Relaxed structures from a DFT study of the aqueous equilibrium [Cr(NH3)2(H2O)4]³⁺ ⇌ [Cr(NH3)2(OH)(H2O)3]²⁺ + H⁺

They can include metastable forms and fragments. Learned potentials proposed many of the starting structures.

A dissolved species (1 Cr, 14 H, 2 N and 4 O atoms, charge +3, quartet), relaxed in B3LYP-D4 in a continuum of water:
21
pbc="F F F"
Cr 0.045 -0.054 -0.071
N -0.242 1.944 -0.4
H -0.07 2.511 0.438
H 0.394 2.287 -1.128
H -1.197 2.152 -0.712
N -1.331 0.02 1.44
H -1.474 -0.903 1.867
H -2.247 0.334 1.102
H -1.054 0.656 2.196
O 1.373 -0.127 -1.611
O 0.283 -2.047 0.262
O -1.429 -0.469 -1.372
O 1.568 0.377 1.157
H 1.236 -0.8 -2.301
H 2.322 -0.133 -1.395
H 0.49 -2.352 1.164
H 0.891 -2.52 -0.335
H -1.715 -1.399 -1.43
H -1.343 -0.146 -2.287
H 2.039 -0.376 1.559
H 1.461 1.046 1.857

A dissolved species (1 Cr, 14 H, 2 N and 4 O atoms, charge +3, quartet), relaxed in B3LYP-D4 in a continuum of water:
21
pbc="F F F"
Cr 0.052 0.004 0.042
N -1.773 0.927 0.085
H -2.035 1.219 1.033
H -2.522 0.312 -0.252
H -1.787 1.77 -0.499
N -0.195 -0.314 -1.964
H 0.598 -0.833 -2.356
H -0.268 0.565 -2.488
H -1.04 -0.858 -2.172
O 1.861 -0.919 -0.023
O 0.3 0.386 2.023
O -0.834 -1.752 0.438
O 0.931 1.767 -0.357
H 1.19 2.307 0.411
H -0.915 -1.992 1.379
H -0.441 0.258 2.641
H 1.982 -1.721 0.515
H -0.524 -2.549 -0.027
H 1.677 1.796 -0.984
H 1.086 -0.001 2.449
H 2.656 -0.372 0.105

A dissolved species (1 Cr, 14 H, 2 N and 4 O atoms, charge +3, quartet), relaxed in B3LYP-D4 in a continuum of water:
21
pbc="F F F"
Cr 0 -0.031 0.024
N -0.883 -0.951 -1.611
H -1.282 -0.265 -2.261
H -1.645 -1.574 -1.326
H -0.216 -1.517 -2.145
N 0.886 0.952 1.621
H 1.233 1.876 1.345
H 0.237 1.095 2.401
H 1.687 0.429 1.99
O -1.229 -1.043 1.244
O 1.282 0.921 -1.194
O -1.37 1.422 -0.137
O 1.308 -1.534 0.236
H -2.09 -0.646 1.468
H 1.026 1.791 -1.55
H 0.999 -2.449 0.102
H -1.695 1.872 0.664
H 2.179 -1.464 -0.194
H -1.249 2.108 -0.818
H -0.866 -1.418 2.067
H 1.688 0.426 -1.928

A dissolved species with 12 outer waters (1 Cr, 38 H, 2 N and 16 O atoms, charge +3, quartet), relaxed in B3LYP-D4 in a continuum of water:
57
pbc="F F F"
Cr -0.63 -0.641 -1.052
N -2.609 -0.051 -0.998
H -3.073 -0.441 -0.172
H -3.127 -0.401 -1.809
H -2.758 0.969 -0.962
N -0.678 -0.546 -3.12
H 0.254 -0.711 -3.511
H -0.984 0.373 -3.454
H -1.305 -1.241 -3.535
O 1.277 -1.291 -1.111
O -0.604 -0.728 0.965
O -1.291 -2.541 -1.182
O 0.061 1.211 -1.065
H 0.269 1.671 -0.201
H -1.273 -3.006 -0.306
H -1.321 -0.224 1.464
H 1.454 -2.188 -0.716
H -0.763 -3.138 -1.794
H -0.372 1.876 -1.684
H 0.272 -0.481 1.397
H 1.991 -0.677 -0.79
O 3.238 0.263 -0.138
H 4.142 -0.045 -0.302
H 3.254 1.243 -0.256
O -1.799 3.153 1.591
H -1.925 3.886 2.212
H -0.822 3.047 1.478
O -1.217 2.801 -2.698
H -0.809 3.659 -2.892
H -1.972 2.994 -2.086
O -2.497 0.583 2.213
H -2.477 0.444 3.172
H -2.3 1.544 2.082
O 1.566 -3.773 -0.141
H 2.369 -4.083 0.304
H 0.835 -3.84 0.514
O -0.772 -3.485 1.294
H -1.315 -3.949 1.949
H -0.764 -2.537 1.545
O 0.787 2.461 1.163
H 1.603 2.843 0.771
H 1.091 1.682 1.686
O 3.094 3.027 -0.269
H 2.915 3.408 -1.144
H 3.857 3.521 0.07
O 1.638 0.029 2.083
H 2.369 -0.01 1.426
H 1.966 -0.361 2.928
O -3.112 2.915 -0.794
H -3.953 3.394 -0.808
H -2.695 3.11 0.081
O 0.249 -4.204 -2.548
H 0.897 -4.211 -1.808
H 0.719 -3.799 -3.293
O 2.547 -1.04 4.431
H 2.283 -0.528 5.212
H 2.218 -1.936 4.605

A dissolved species (1 Cr, 13 H, 2 N and 4 O atoms, charge +2, quartet), relaxed in B3LYP-D4 in a continuum of water:
20
pbc="F F F"
Cr -0.113 0.045 -0.17
N 1.894 0.435 -0.41
H 2.442 0.209 0.426
H 2.05 1.428 -0.61
H 2.305 -0.09 -1.188
N 0.324 -1.96 0.008
H 0.918 -2.162 0.819
H 0.805 -2.333 -0.816
H -0.533 -2.51 0.123
O -2.104 -0.371 0.214
O -0.449 -0.051 -2
O -0.498 2.078 -0.209
O 0.144 0.231 1.891
H -2.556 0.188 0.869
H -2.676 -0.385 -0.572
H 0.186 -0.56 -2.527
H -0.853 2.411 -1.051
H -1.073 2.435 0.49
H -0.535 -0.158 2.468
H 0.323 1.119 2.247

A dissolved species (1 Cr, 13 H, 2 N and 4 O atoms, charge +2, quartet), relaxed in B3LYP-D4 in a continuum of water:
20
pbc="F F F"
Cr 0.146 0.139 -0.051
N -1.753 0.89 -0.314
H -2.479 0.186 -0.143
H -1.955 1.684 0.301
H -1.882 1.222 -1.275
N -0.185 0.029 1.979
H 0.699 -0.097 2.482
H -0.79 -0.757 2.238
H -0.619 0.876 2.357
O 1.997 -0.743 0.229
O 0.397 0.133 -2.106
O -0.632 -1.786 -0.242
O 0.935 1.824 0.042
H -0.858 -2.096 -1.135
H 0.917 0.878 -2.454
H 0.477 2.481 0.587
H 2.198 -1.53 -0.306
H 0.771 -0.671 -2.507
H 2.76 -0.147 0.138
H -0.146 -2.515 0.181

A dissolved species (1 Cr, 13 H, 2 N and 4 O atoms, charge +2, quartet), relaxed in B3LYP-D4 in a continuum of water:
20
pbc="F F F"
Cr 0.027 0.202 0.014
N 1.101 -0.31 1.699
H 0.671 0.052 2.555
H 1.201 -1.324 1.816
H 2.047 0.08 1.656
N -1.706 -0.432 0.931
H -1.805 -0.048 1.876
H -2.531 -0.131 0.403
H -1.761 -1.452 1.013
O 1.807 0.703 -0.912
O -0.157 1.957 0.62
O -1.057 0.601 -1.695
O 0.301 -1.74 -0.699
H 2.033 0.237 -1.735
H 1.917 1.652 -1.096
H -1.006 2.373 0.407
H -1.091 1.535 -1.964
H -0.828 0.095 -2.493
H -0.34 -2.076 -1.349
H 1.18 -1.974 -1.045

A dissolved species (1 Cr, 13 H, 2 N and 4 O atoms, charge +2, quartet), relaxed in B3LYP-D4 in a continuum of water:
20
pbc="F F F"
Cr -0.05 0.097 0.161
N 0.797 1.612 -1.002
H 0.235 1.844 -1.827
H 0.882 2.471 -0.45
H 1.737 1.381 -1.338
N -0.895 -1.474 1.245
H -1.828 -1.233 1.594
H -0.327 -1.728 2.059
H -1.003 -2.324 0.683
O -1.916 0.586 -0.491
O -0.173 1.288 1.592
O 1.791 -0.535 0.755
O 0.084 -1.192 -1.475
H -2.226 1.478 -0.26
H -2.117 0.455 -1.434
H -0.615 0.946 2.384
H 2.255 0.054 1.375
H 2.433 -0.778 0.065
H 0.467 -2.074 -1.326
H 0.47 -0.874 -2.309

A dissolved species with 12 outer waters (1 Cr, 37 H, 2 N and 16 O atoms, charge +2, quartet), relaxed in B3LYP-D4 in a continuum of water:
56
pbc="F F F"
Cr -0.071 -0.247 -0.668
N 1.678 0.717 -1.209
H 2.515 0.203 -0.923
H 1.754 1.656 -0.795
H 1.733 0.837 -2.224
N 0.954 -2.055 -0.614
H 1.893 -1.961 -0.22
H 1.054 -2.464 -1.552
H 0.464 -2.745 -0.035
O -1.787 -1.193 -0.004
O -0.584 -0.502 -2.503
O -1.132 1.473 -0.683
O 0.507 0.034 1.269
H -2.208 -0.802 0.809
H -2.472 -1.209 -0.727
H -0.147 -1.263 -2.936
H -0.832 2.247 -1.227
H -1.499 1.83 0.179
H 0.097 -0.55 1.976
H 0.543 0.969 1.618
O 0.756 -2.785 -3.54
H 0.19 -3.515 -3.834
H 1.406 -2.67 -4.251
O -3.146 -1.168 -2.304
H -2.227 -0.862 -2.555
H -3.722 -0.401 -2.444
O -0.229 3.459 -2.252
H -0.119 2.846 -3.033
H -0.864 4.139 -2.521
O -0.068 1.554 -4.117
H -0.252 0.763 -3.528
H 0.81 1.393 -4.496
O 2.041 -1.911 4.245
H 2.522 -1.516 3.477
H 2.246 -1.336 4.997
O -2.066 2.37 1.629
H -2.334 1.503 2.01
H -1.173 2.546 1.995
O 0.653 2.57 2.074
H 1.037 3.038 1.289
H 1.208 2.8 2.833
O -1.03 -3.558 1.296
H -1.521 -2.895 0.766
H -1.648 -4.289 1.448
O 3.095 -0.877 1.901
H 3.712 -0.135 1.983
H 2.252 -0.477 1.594
O 1.616 3.595 -0.236
H 2.259 4.315 -0.309
H 0.984 3.709 -0.985
O -0.439 -1.594 3.132
H -0.603 -2.418 2.615
H 0.394 -1.742 3.646
O -2.684 -0.228 2.35
H -3.533 -0.525 2.713
H -1.987 -0.67 2.884
